Relaxed structures from a DFT study of an adlayer of Me-amd on Al-terminated RuAl(100)

They can include metastable forms and reference structures, such as a clean host or a free molecule. Learned potentials proposed many of the starting structures, and made any amorphous part.

A slab (Al72C24H54N12Ru54), relaxed in rev-vdW-DF2 with the first 72 atoms held:
216
Lattice="12.6974 0 0 0 12.6974 0 0 0 30" pbc="T T F"
Al 0 0 6
Al 4.233 0 6
Al 8.465 0 6
Al 2.116 2.116 6
Al 6.349 2.116 6
Al 10.581 2.116 6
Al 0 4.233 6
Al 4.233 4.233 6
Al 8.465 4.233 6
Al 2.116 6.349 6
Al 6.349 6.349 6
Al 10.581 6.349 6
Al 0 8.465 6
Al 4.233 8.465 6
Al 8.465 8.465 6
Al 2.116 10.581 6
Al 6.349 10.581 6
Al 10.581 10.581 6
Ru 2.116 0 7.496
Ru 6.349 0 7.496
Ru 10.581 0 7.496
Ru 0 2.116 7.496
Ru 4.233 2.116 7.496
Ru 8.465 2.116 7.496
Ru 2.116 4.233 7.496
Ru 6.349 4.233 7.496
Ru 10.581 4.233 7.496
Ru 0 6.349 7.496
Ru 4.233 6.349 7.496
Ru 8.465 6.349 7.496
Ru 2.116 8.465 7.496
Ru 6.349 8.465 7.496
Ru 10.581 8.465 7.496
Ru 0 10.581 7.496
Ru 4.233 10.581 7.496
Ru 8.465 10.581 7.496
Al 0 0 8.993
Al 4.233 0 8.993
Al 8.465 0 8.993
Al 2.116 2.116 8.993
Al 6.349 2.116 8.993
Al 10.581 2.116 8.993
Al 0 4.233 8.993
Al 4.233 4.233 8.993
Al 8.465 4.233 8.993
Al 2.116 6.349 8.993
Al 6.349 6.349 8.993
Al 10.581 6.349 8.993
Al 0 8.465 8.993
Al 4.233 8.465 8.993
Al 8.465 8.465 8.993
Al 2.116 10.581 8.993
Al 6.349 10.581 8.993
Al 10.581 10.581 8.993
Ru 2.116 0 10.489
Ru 6.349 0 10.489
Ru 10.581 0 10.489
Ru 0 2.116 10.489
Ru 4.233 2.116 10.489
Ru 8.465 2.116 10.489
Ru 2.116 4.233 10.489
Ru 6.349 4.233 10.489
Ru 10.581 4.233 10.489
Ru 0 6.349 10.489
Ru 4.233 6.349 10.489
Ru 8.465 6.349 10.489
Ru 2.116 8.465 10.489
Ru 6.349 8.465 10.489
Ru 10.581 8.465 10.489
Ru 0 10.581 10.489
Ru 4.233 10.581 10.489
Ru 8.465 10.581 10.489
Al 0.005 0.004 11.947
Al 6.356 6.35 11.947
Al 4.235 0.005 11.958
Al 2.139 2.122 11.978
Al 6.353 2.102 11.977
Al 10.601 2.113 11.97
Al 4.208 4.226 11.976
Al 8.453 4.245 11.972
Al 12.684 4.241 11.984
Al 2.106 6.341 11.954
Al 10.586 6.355 11.962
Al 0.007 8.45 11.98
Al 4.25 8.462 11.968
Al 8.49 8.465 11.982
Al 2.104 10.595 11.973
Al 6.34 10.587 11.98
Al 10.556 10.572 11.975
Al 8.457 12.689 11.951
Ru 2.115 0.025 13.527
Ru 0.045 2.137 13.518
Ru 4.258 2.143 13.538
Ru 8.478 2.132 13.493
Ru 6.325 4.214 13.502
Ru 10.554 4.216 13.512
Ru 4.232 6.338 13.491
Ru 8.468 6.36 13.533
Ru 2.135 8.483 13.496
Ru 6.388 8.482 13.514
Ru 10.614 8.491 13.542
Ru 4.21 10.562 13.508
Ru 12.669 10.569 13.5
Ru 6.346 12.683 13.543
Ru 10.583 12.679 13.491
Ru 2.078 4.209 13.55
Ru -0.001 6.339 13.558
Ru 8.433 10.555 13.55
Al 8.468 0.003 14.698
Al 12.691 0.003 14.707
Al 6.343 6.349 14.698
Al 10.579 6.349 14.722
Al 2.124 6.353 14.708
Al 4.23 12.696 14.71
Al 10.615 2.107 14.84
Al 6.4 2.145 14.915
Al 4.202 4.237 14.922
Al 8.415 4.208 14.901
Al 0.068 8.513 14.924
Al 4.269 8.457 14.857
Al 2.072 10.578 14.876
Al 10.547 10.576 14.941
Al 2.194 2.159 14.979
Al 12.604 4.172 14.973
Al 8.535 8.494 14.963
Al 6.266 10.521 14.959
N 10.744 2.101 16.783
N 4.41 8.473 16.811
N 1.885 10.496 16.835
H 9.905 0.195 16.912
N 6.639 2.325 16.874
N 12.29 3.842 16.943
N 8.22 4.052 16.87
N 4.046 4.153 16.898
N 8.77 8.724 16.941
N 0.329 8.752 16.883
N 5.977 10.204 16.924
N 10.381 10.437 16.923
H 5.42 0.644 17.032
N 2.446 2.43 16.963
H 5.437 5.712 17.021
H 9.356 5.791 16.979
H 3.45 6.622 16.955
H 11.844 7.048 17.03
H 2.924 12.294 16.953
H 7.442 7.125 17.14
H 12.023 11.723 17.113
H 1.012 0.924 17.191
H 8.774 1.503 17.21
H 0.935 5.412 17.219
H 7.288 11.807 17.171
H 2.428 7.994 17.334
C 9.805 1.177 17.397
C 11.489 2.924 17.521
C 7.462 3.165 17.528
C 3.442 7.6 17.458
C 5.178 9.3 17.525
C 1.131 9.628 17.517
C 3.243 3.32 17.579
C 9.062 4.958 17.636
C 9.555 9.604 17.579
C 2.784 11.383 17.556
C 5.85 1.415 17.688
C 4.963 4.97 17.684
C 12.289 7.802 17.698
H 3.778 10.94 17.691
C 1.61 1.6 17.822
C 0.335 4.72 17.831
C 7.949 7.864 17.78
C 6.737 11.086 17.795
C 11.315 11.18 17.76
H 9.989 4.491 17.991
H 5.768 4.376 18.125
H 5.011 1.914 18.194
H 11.462 8.262 18.259
H 7.174 8.419 18.318
H 0.913 2.192 18.424
H 0.24 7.27 18.41
H 11.891 10.513 18.405
H 7.475 10.552 18.405
H 10.83 11.912 18.421
H 6.452 0.905 18.454
H 2.201 0.983 18.514
H 9.941 1.04 18.478
H 1.029 4.181 18.491
H 12.367 5.323 18.471
H 8.537 5.394 18.496
H 4.473 5.521 18.499
H 8.546 7.318 18.524
H 3.624 7.429 18.528
H 2.403 11.693 18.539
H 6.088 11.655 18.479
C 11.415 2.793 19.04
C 7.546 3.043 19.043
C 5.126 9.213 19.046
C 1.217 9.621 19.036
C 3.263 3.429 19.099
C 9.532 9.7 19.102
H 8.029 2.092 19.316
H 11.695 1.775 19.351
H 10.391 2.965 19.402
H 2.931 4.431 19.415
H 5.22 8.171 19.382
H 2.196 9.241 19.365
H 4.168 9.595 19.431
H 1.112 10.634 19.448
H 9.451 10.752 19.414
H 6.55 3.028 19.508
H 4.283 3.31 19.492
H 8.119 3.85 19.504
H 0.45 8.997 19.502
H 10.464 9.32 19.549
H 5.919 9.788 19.53
H 2.628 2.692 19.596
H 12.07 3.494 19.562
H 8.706 9.149 19.556

A slab (Al72C24H54N12Ru54), relaxed in rev-vdW-DF2 with the first 72 atoms held:
216
Lattice="12.6974 0 0 0 12.6974 0 0 0 30" pbc="T T F"
Al 0 0 6
Al 4.233 0 6
Al 8.465 0 6
Al 2.116 2.116 6
Al 6.349 2.116 6
Al 10.581 2.116 6
Al 0 4.233 6
Al 4.233 4.233 6
Al 8.465 4.233 6
Al 2.116 6.349 6
Al 6.349 6.349 6
Al 10.581 6.349 6
Al 0 8.465 6
Al 4.233 8.465 6
Al 8.465 8.465 6
Al 2.116 10.581 6
Al 6.349 10.581 6
Al 10.581 10.581 6
Ru 2.116 0 7.496
Ru 6.349 0 7.496
Ru 10.581 0 7.496
Ru 0 2.116 7.496
Ru 4.233 2.116 7.496
Ru 8.465 2.116 7.496
Ru 2.116 4.233 7.496
Ru 6.349 4.233 7.496
Ru 10.581 4.233 7.496
Ru 0 6.349 7.496
Ru 4.233 6.349 7.496
Ru 8.465 6.349 7.496
Ru 2.116 8.465 7.496
Ru 6.349 8.465 7.496
Ru 10.581 8.465 7.496
Ru 0 10.581 7.496
Ru 4.233 10.581 7.496
Ru 8.465 10.581 7.496
Al 0 0 8.993
Al 4.233 0 8.993
Al 8.465 0 8.993
Al 2.116 2.116 8.993
Al 6.349 2.116 8.993
Al 10.581 2.116 8.993
Al 0 4.233 8.993
Al 4.233 4.233 8.993
Al 8.465 4.233 8.993
Al 2.116 6.349 8.993
Al 6.349 6.349 8.993
Al 10.581 6.349 8.993
Al 0 8.465 8.993
Al 4.233 8.465 8.993
Al 8.465 8.465 8.993
Al 2.116 10.581 8.993
Al 6.349 10.581 8.993
Al 10.581 10.581 8.993
Ru 2.116 0 10.489
Ru 6.349 0 10.489
Ru 10.581 0 10.489
Ru 0 2.116 10.489
Ru 4.233 2.116 10.489
Ru 8.465 2.116 10.489
Ru 2.116 4.233 10.489
Ru 6.349 4.233 10.489
Ru 10.581 4.233 10.489
Ru 0 6.349 10.489
Ru 4.233 6.349 10.489
Ru 8.465 6.349 10.489
Ru 2.116 8.465 10.489
Ru 6.349 8.465 10.489
Ru 10.581 8.465 10.489
Ru 0 10.581 10.489
Ru 4.233 10.581 10.489
Ru 8.465 10.581 10.489
Al 4.238 0.004 11.947
Al 10.588 6.35 11.947
Al 8.467 0.005 11.958
Al 2.136 2.113 11.971
Al 6.372 2.123 11.978
Al 10.585 2.103 11.976
Al 4.22 4.242 11.984
Al 8.44 4.227 11.977
Al 12.686 4.244 11.972
Al 6.338 6.341 11.955
Al 2.121 6.355 11.962
Al 0.025 8.465 11.982
Al 4.239 8.451 11.98
Al 8.482 8.462 11.968
Al 2.091 10.572 11.975
Al 6.335 10.596 11.973
Al 10.572 10.587 11.979
Al 12.69 12.689 11.951
Ru 6.347 0.027 13.526
Ru 0.013 2.133 13.493
Ru 4.277 2.137 13.518
Ru 8.491 2.144 13.539
Ru 2.089 4.216 13.512
Ru 10.558 4.214 13.502
Ru 8.464 6.338 13.491
Ru 0.003 6.359 13.531
Ru 2.149 8.491 13.543
Ru 6.367 8.484 13.497
Ru 10.62 8.482 13.512
Ru 4.202 10.569 13.501
Ru 8.443 10.562 13.507
Ru 12.666 10.555 13.55
Ru 2.118 12.678 13.492
Ru 10.579 12.685 13.543
Ru 6.31 4.21 13.55
Ru 4.232 6.34 13.559
Al 0.003 0.003 14.698
Al 4.227 0.003 14.708
Al 2.113 6.349 14.722
Al 10.576 6.349 14.697
Al 6.356 6.354 14.709
Al 8.462 12.696 14.709
Al 2.15 2.107 14.84
Al 10.634 2.146 14.916
Al 8.434 4.238 14.921
Al 12.648 4.209 14.9
Al 4.302 8.515 14.926
Al 8.502 8.459 14.859
Al 2.079 10.574 14.945
Al 6.305 10.58 14.872
Al 6.426 2.161 14.981
Al 4.14 4.172 14.973
Al 0.067 8.492 14.959
Al 10.5 10.523 14.955
N 2.281 2.101 16.783
N 8.645 8.481 16.814
N 6.12 10.507 16.831
H 1.447 0.193 16.913
N 10.874 2.33 16.876
N 3.825 3.843 16.942
N 12.459 4.054 16.87
N 8.278 4.158 16.896
N 0.295 8.712 16.938
N 4.566 8.762 16.885
N 10.21 10.214 16.919
N 1.906 10.424 16.928
H 7.137 12.317 16.95
H 9.634 0.664 17.039
N 6.678 2.435 16.966
H 9.658 5.726 17.016
H 0.893 5.795 16.978
H 7.677 6.634 16.959
H 3.373 7.066 17.039
H 11.673 7.105 17.129
H 3.558 11.696 17.129
H 5.231 0.941 17.199
H 0.313 1.498 17.213
H 5.159 5.42 17.215
H 11.507 11.829 17.157
C 1.345 1.174 17.398
H 6.664 8.009 17.35
C 3.026 2.925 17.52
C 11.7 3.168 17.528
C 7.677 7.611 17.465
C 9.411 9.313 17.524
C 5.367 9.641 17.516
C 7.021 11.398 17.544
C 7.475 3.326 17.58
C 0.606 4.958 17.633
C 1.077 9.591 17.58
H 8.024 10.966 17.65
C 10.079 1.429 17.694
C 9.195 4.978 17.679
C 3.831 7.814 17.704
C 5.838 1.611 17.828
C 4.561 4.728 17.828
C 12.167 7.851 17.77
C 10.969 11.102 17.785
C 2.839 11.162 17.771
H 1.537 4.492 17.978
H 10.008 4.387 18.11
H 9.25 1.938 18.206
H 3.014 8.278 18.277
H 11.381 8.403 18.295
H 5.151 2.208 18.435
H 4.483 7.276 18.408
H 3.402 10.492 18.426
H 11.717 10.575 18.389
H 2.354 11.902 18.424
H 10.678 0.91 18.455
H 1.482 1.038 18.479
H 6.428 0.987 18.516
H 5.256 4.194 18.491
H 3.891 5.33 18.465
H 0.088 5.39 18.5
H 8.708 5.521 18.5
H 0.06 7.313 18.525
H 7.866 7.437 18.534
H 6.659 11.691 18.539
H 10.319 11.664 18.475
C 2.95 2.796 19.039
C 11.786 3.045 19.043
C 9.361 9.238 19.046
C 5.456 9.642 19.036
C 7.495 3.438 19.1
C 1.046 9.681 19.103
H 12.244 2.081 19.315
H 3.234 1.78 19.352
H 1.926 2.965 19.4
H 7.15 4.436 19.414
H 9.429 8.197 19.39
H 6.443 9.286 19.364
H 8.414 9.648 19.429
H 0.997 10.732 19.421
H 5.328 10.654 19.442
H 10.792 3.057 19.511
H 8.518 3.335 19.492
H 12.382 3.836 19.502
H 4.704 9.002 19.504
H 0.197 9.155 19.546
H 10.169 9.796 19.523
H 6.872 2.693 19.599
H 3.602 3.501 19.561
H 1.959 9.265 19.557

A slab (Al72C28H63N14Ru54), relaxed in rev-vdW-DF2 with the first 72 atoms held:
231
Lattice="12.6974 0 0 0 12.6974 0 0 0 30" pbc="T T F"
Al 0 0 6
Al 4.233 0 6
Al 8.465 0 6
Al 2.116 2.116 6
Al 6.349 2.116 6
Al 10.581 2.116 6
Al 0 4.233 6
Al 4.233 4.233 6
Al 8.465 4.233 6
Al 2.116 6.349 6
Al 6.349 6.349 6
Al 10.581 6.349 6
Al 0 8.465 6
Al 4.233 8.465 6
Al 8.465 8.465 6
Al 2.116 10.581 6
Al 6.349 10.581 6
Al 10.581 10.581 6
Ru 2.116 0 7.496
Ru 6.349 0 7.496
Ru 10.581 0 7.496
Ru 0 2.116 7.496
Ru 4.233 2.116 7.496
Ru 8.465 2.116 7.496
Ru 2.116 4.233 7.496
Ru 6.349 4.233 7.496
Ru 10.581 4.233 7.496
Ru 0 6.349 7.496
Ru 4.233 6.349 7.496
Ru 8.465 6.349 7.496
Ru 2.116 8.465 7.496
Ru 6.349 8.465 7.496
Ru 10.581 8.465 7.496
Ru 0 10.581 7.496
Ru 4.233 10.581 7.496
Ru 8.465 10.581 7.496
Al 0 0 8.993
Al 4.233 0 8.993
Al 8.465 0 8.993
Al 2.116 2.116 8.993
Al 6.349 2.116 8.993
Al 10.581 2.116 8.993
Al 0 4.233 8.993
Al 4.233 4.233 8.993
Al 8.465 4.233 8.993
Al 2.116 6.349 8.993
Al 6.349 6.349 8.993
Al 10.581 6.349 8.993
Al 0 8.465 8.993
Al 4.233 8.465 8.993
Al 8.465 8.465 8.993
Al 2.116 10.581 8.993
Al 6.349 10.581 8.993
Al 10.581 10.581 8.993
Ru 2.116 0 10.489
Ru 6.349 0 10.489
Ru 10.581 0 10.489
Ru 0 2.116 10.489
Ru 4.233 2.116 10.489
Ru 8.465 2.116 10.489
Ru 2.116 4.233 10.489
Ru 6.349 4.233 10.489
Ru 10.581 4.233 10.489
Ru 0 6.349 10.489
Ru 4.233 6.349 10.489
Ru 8.465 6.349 10.489
Ru 2.116 8.465 10.489
Ru 6.349 8.465 10.489
Ru 10.581 8.465 10.489
Ru 0 10.581 10.489
Ru 4.233 10.581 10.489
Ru 8.465 10.581 10.489
Al 4.242 4.233 11.936
Al 2.117 6.354 11.925
Al 12.695 8.482 11.928
Al 12.684 0.027 11.986
Al 2.084 2.078 11.976
Al 6.337 2.104 11.974
Al 10.559 2.118 11.976
Al 8.48 4.207 11.988
Al 12.686 4.216 11.968
Al 10.564 6.34 11.955
Al 6.358 6.374 11.967
Al 4.272 8.475 11.958
Al 8.465 8.478 11.977
Al 2.154 10.611 11.97
Al 6.367 10.584 12.014
Al 10.593 10.578 11.989
Al 4.213 12.686 11.976
Al 8.451 12.681 11.992
Ru 2.148 4.228 13.447
Ru 6.359 0.017 13.535
Ru 0.001 2.135 13.545
Ru 4.16 2.14 13.477
Ru 6.334 4.224 13.457
Ru 4.275 6.333 13.486
Ru 12.655 6.333 13.459
Ru 8.471 6.353 13.477
Ru 2.134 8.493 13.454
Ru 10.588 8.451 13.498
Ru 0.087 10.636 13.499
Ru 10.534 12.667 13.519
Ru 8.383 2.091 13.599
Ru 10.571 4.252 13.551
Ru 6.429 8.483 13.592
Ru 8.509 10.539 13.607
Ru 4.238 10.574 13.555
Ru 2.039 12.678 13.659
Al 2.119 6.365 14.627
Al 0.023 8.454 14.641
Al 4.226 0.02 14.71
Al 10.545 2.126 14.707
Al 4.258 8.428 14.716
Al 6.185 2.164 14.93
Al 0.073 4.277 14.863
Al 4.256 4.251 14.872
Al 8.374 4.273 14.899
Al 6.409 6.309 14.872
Al 10.518 6.308 14.928
Al 10.729 10.557 14.911
Al 12.556 0.066 14.967
Al 2.063 2.213 14.965
Al 8.601 8.387 15.007
Al 6.375 10.622 14.957
Al 8.424 12.625 14.982
Al 2.168 10.431 15.075
H 1.982 12.446 16.598
N 0.633 4.613 16.716
N 11.561 10.483 16.749
N 5.607 2.293 16.843
N 4.496 4.307 16.812
N 7.969 4.358 16.839
H 3.727 6.243 16.824
N 6.685 6.287 16.804
H 12.514 6.55 16.781
H 11.436 8.399 16.758
N 12.111 0.015 16.914
N 1.885 2.668 16.921
N 10.287 6.202 16.907
H 1.574 6.531 16.913
H 0.416 9.048 16.898
N 6.434 10.859 16.92
N 8.239 12.324 16.949
H 5.867 0.273 16.973
H 7.899 2.296 17.017
H 10.936 4.228 17.028
N 9.152 8.215 16.971
H 4.577 9.939 17.009
H 9.835 0.902 17.134
H 12.036 2.089 17.085
H 6.775 8.348 17.148
H 8.873 10.239 17.095
N 2.237 10.44 17.105
C 0.65 5.986 17.201
H 5.151 7.677 17.155
C 12.051 9.191 17.191
H 3.397 1.331 17.291
H 9.459 2.975 17.417
C 2.323 11.835 17.444
C 8.379 3.148 17.511
C 5.097 3.346 17.496
C 1.263 3.71 17.474
C 3.926 5.42 17.524
C 7.354 5.358 17.487
C 6.19 7.476 17.463
C 11.921 11.531 17.5
C 9.775 7.218 17.6
C 7.34 11.573 17.594
C 5.802 1.123 17.655
C 12.111 1.209 17.741
C 10.677 5.049 17.703
C 5.321 10.352 17.698
H 3.361 12.148 17.656
C 9.215 0.282 17.785
C 8.97 9.398 17.778
C 2.657 1.893 17.858
H 2.97 5.137 17.975
N 2.448 8.313 18.084
C 2.481 9.619 18.175
H 4.968 0.919 18.347
H 6.713 1.187 18.267
H 0.333 1.298 18.327
H 11.538 5.253 18.349
H 4.57 5.822 18.315
H 0.617 6.074 18.297
H 12.058 9.061 18.284
H 4.841 11.162 18.267
H 1.705 12.102 18.31
H 9.871 12.256 18.291
H 9.864 4.721 18.357
H 8.075 9.318 18.415
H 5.597 9.567 18.421
H 9.828 9.615 18.428
H 2.066 1.194 18.466
H 11.275 1.243 18.457
H 8.765 0.923 18.564
H 3.171 2.541 18.563
H 8.126 3.107 18.582
H 6.189 7.425 18.561
C 5.204 3.359 19.016
C 1.194 3.811 18.997
C 7.429 5.507 18.997
C 12.092 11.357 19
C 10.036 7.295 19.1
C 7.366 11.538 19.114
H 2.407 6.522 19.166
H 7.867 6.477 19.244
H 0.306 10.789 19.223
H 6.257 3.316 19.317
H 0.387 4.484 19.308
C 2.61 7.585 19.326
H 11.044 7.706 19.274
H 0.977 2.821 19.421
H 11.248 10.794 19.43
H 4.742 2.475 19.471
H 2.121 4.156 19.479
H 4.741 4.239 19.47
H 8.039 4.738 19.48
H 6.438 5.498 19.463
H 6.765 10.72 19.52
H 8.394 11.415 19.48
H 12.163 12.317 19.522
H 10.018 6.309 19.571
H 9.322 7.936 19.628
C 2.798 10.227 19.551
H 3.007 11.298 19.56
H 6.988 12.474 19.552
H 3.638 7.647 19.747
H 3.672 9.714 19.978
H 1.92 7.916 20.13
H 1.97 10.042 20.256

A slab (Al72C28H63N14Ru54), relaxed in rev-vdW-DF2 with the first 72 atoms held:
231
Lattice="12.6974 0 0 0 12.6974 0 0 0 30" pbc="T T F"
Al 0 0 6
Al 4.233 0 6
Al 8.465 0 6
Al 2.116 2.116 6
Al 6.349 2.116 6
Al 10.581 2.116 6
Al 0 4.233 6
Al 4.233 4.233 6
Al 8.465 4.233 6
Al 2.116 6.349 6
Al 6.349 6.349 6
Al 10.581 6.349 6
Al 0 8.465 6
Al 4.233 8.465 6
Al 8.465 8.465 6
Al 2.116 10.581 6
Al 6.349 10.581 6
Al 10.581 10.581 6
Ru 2.116 0 7.496
Ru 6.349 0 7.496
Ru 10.581 0 7.496
Ru 0 2.116 7.496
Ru 4.233 2.116 7.496
Ru 8.465 2.116 7.496
Ru 2.116 4.233 7.496
Ru 6.349 4.233 7.496
Ru 10.581 4.233 7.496
Ru 0 6.349 7.496
Ru 4.233 6.349 7.496
Ru 8.465 6.349 7.496
Ru 2.116 8.465 7.496
Ru 6.349 8.465 7.496
Ru 10.581 8.465 7.496
Ru 0 10.581 7.496
Ru 4.233 10.581 7.496
Ru 8.465 10.581 7.496
Al 0 0 8.993
Al 4.233 0 8.993
Al 8.465 0 8.993
Al 2.116 2.116 8.993
Al 6.349 2.116 8.993
Al 10.581 2.116 8.993
Al 0 4.233 8.993
Al 4.233 4.233 8.993
Al 8.465 4.233 8.993
Al 2.116 6.349 8.993
Al 6.349 6.349 8.993
Al 10.581 6.349 8.993
Al 0 8.465 8.993
Al 4.233 8.465 8.993
Al 8.465 8.465 8.993
Al 2.116 10.581 8.993
Al 6.349 10.581 8.993
Al 10.581 10.581 8.993
Ru 2.116 0 10.489
Ru 6.349 0 10.489
Ru 10.581 0 10.489
Ru 0 2.116 10.489
Ru 4.233 2.116 10.489
Ru 8.465 2.116 10.489
Ru 2.116 4.233 10.489
Ru 6.349 4.233 10.489
Ru 10.581 4.233 10.489
Ru 0 6.349 10.489
Ru 4.233 6.349 10.489
Ru 8.465 6.349 10.489
Ru 2.116 8.465 10.489
Ru 6.349 8.465 10.489
Ru 10.581 8.465 10.489
Ru 0 10.581 10.489
Ru 4.233 10.581 10.489
Ru 8.465 10.581 10.489
Al 4.242 4.233 11.936
Al 2.117 6.354 11.925
Al 12.695 8.482 11.928
Al 12.684 0.027 11.986
Al 2.084 2.078 11.976
Al 6.337 2.104 11.975
Al 10.559 2.118 11.977
Al 8.481 4.207 11.989
Al 12.686 4.216 11.968
Al 10.564 6.34 11.955
Al 6.359 6.374 11.967
Al 4.272 8.475 11.957
Al 8.466 8.479 11.977
Al 2.153 10.612 11.97
Al 6.367 10.584 12.014
Al 10.593 10.578 11.99
Al 4.213 12.687 11.976
Al 8.45 12.681 11.992
Ru 2.148 4.228 13.447
Ru 6.359 0.017 13.535
Ru 0.001 2.136 13.545
Ru 4.16 2.14 13.478
Ru 6.335 4.224 13.457
Ru 4.275 6.334 13.485
Ru 12.655 6.333 13.459
Ru 8.471 6.354 13.477
Ru 2.133 8.494 13.454
Ru 10.588 8.452 13.5
Ru 0.086 10.636 13.5
Ru 10.534 12.667 13.519
Ru 8.383 2.092 13.601
Ru 10.571 4.253 13.551
Ru 6.429 8.484 13.592
Ru 8.509 10.539 13.608
Ru 4.238 10.575 13.555
Ru 2.039 12.679 13.66
Al 2.119 6.365 14.627
Al 0.023 8.454 14.642
Al 4.226 0.021 14.71
Al 10.545 2.126 14.707
Al 4.258 8.429 14.714
Al 6.186 2.164 14.93
Al 0.074 4.279 14.863
Al 4.257 4.251 14.871
Al 8.372 4.275 14.901
Al 6.408 6.31 14.87
Al 10.518 6.309 14.928
Al 10.728 10.559 14.912
Al 12.555 0.068 14.967
Al 2.064 2.214 14.966
Al 8.601 8.387 15.01
Al 6.374 10.622 14.959
Al 8.423 12.626 14.983
Al 2.167 10.432 15.075
H 1.984 12.45 16.596
N 0.637 4.618 16.716
N 5.609 2.292 16.841
N 4.498 4.306 16.811
N 7.968 4.37 16.843
H 3.729 6.243 16.823
N 6.677 6.294 16.801
H 12.517 6.555 16.781
H 11.437 8.405 16.752
N 11.557 10.489 16.751
N 12.108 0.02 16.913
N 1.886 2.671 16.923
N 10.29 6.199 16.907
H 1.577 6.537 16.912
H 0.413 9.056 16.919
N 6.435 10.859 16.922
H 5.869 0.272 16.972
H 10.944 4.227 17.026
N 9.153 8.212 16.976
H 4.571 9.951 17.012
N 8.239 12.325 16.95
H 9.829 0.911 17.135
H 12.037 2.095 17.081
H 7.872 2.311 17.054
H 5.149 7.695 17.122
H 8.87 10.235 17.104
N 2.235 10.444 17.105
C 0.654 5.99 17.2
H 6.779 8.351 17.172
C 12.044 9.196 17.197
H 3.396 1.333 17.294
H 9.454 2.975 17.384
C 2.32 11.84 17.444
C 8.381 3.163 17.518
C 5.1 3.346 17.495
C 1.266 3.714 17.474
C 3.927 5.42 17.523
C 7.351 5.371 17.487
C 6.176 7.481 17.458
C 11.917 11.537 17.501
C 9.779 7.214 17.602
C 7.342 11.573 17.596
C 5.801 1.121 17.654
C 12.11 1.216 17.739
C 10.683 5.047 17.702
C 5.318 10.359 17.701
H 3.357 12.151 17.662
C 9.211 0.289 17.785
C 8.971 9.394 17.786
C 2.658 1.897 17.861
H 2.971 5.137 17.973
N 2.449 8.318 18.084
C 2.478 9.623 18.176
H 4.965 0.917 18.344
H 6.71 1.185 18.269
H 0.332 1.305 18.325
H 11.543 5.252 18.348
H 4.57 5.821 18.315
H 0.622 6.08 18.296
H 12.032 9.063 18.29
H 4.844 11.17 18.271
H 1.697 12.108 18.306
H 9.871 12.267 18.294
H 9.871 4.716 18.355
H 8.078 9.311 18.425
H 5.59 9.571 18.422
H 9.83 9.612 18.434
H 2.066 1.199 18.471
H 11.273 1.253 18.453
H 8.758 0.929 18.563
H 3.174 2.546 18.564
H 8.169 3.14 18.599
H 6.139 7.418 18.556
C 5.211 3.36 19.014
C 1.197 3.817 18.997
C 7.426 5.529 18.997
C 12.089 11.365 19.001
C 10.043 7.283 19.102
C 7.367 11.536 19.116
H 2.418 6.525 19.162
H 7.845 6.509 19.237
H 0.295 10.784 19.221
H 6.266 3.324 19.311
H 0.393 4.492 19.308
C 2.614 7.588 19.325
H 11.063 7.666 19.274
H 0.977 2.828 19.422
H 11.239 10.815 19.434
H 4.757 2.474 19.47
H 2.125 4.159 19.48
H 4.745 4.238 19.469
H 8.05 4.773 19.482
H 6.435 5.503 19.464
H 6.777 10.71 19.519
H 8.396 11.427 19.482
H 12.175 12.325 19.521
H 10 6.298 19.571
H 9.348 7.941 19.633
C 2.789 10.231 19.553
H 2.987 11.304 19.566
H 6.975 12.467 19.554
H 3.64 7.658 19.749
H 3.668 9.726 19.978
H 1.92 7.913 20.128
H 1.964 10.035 20.257
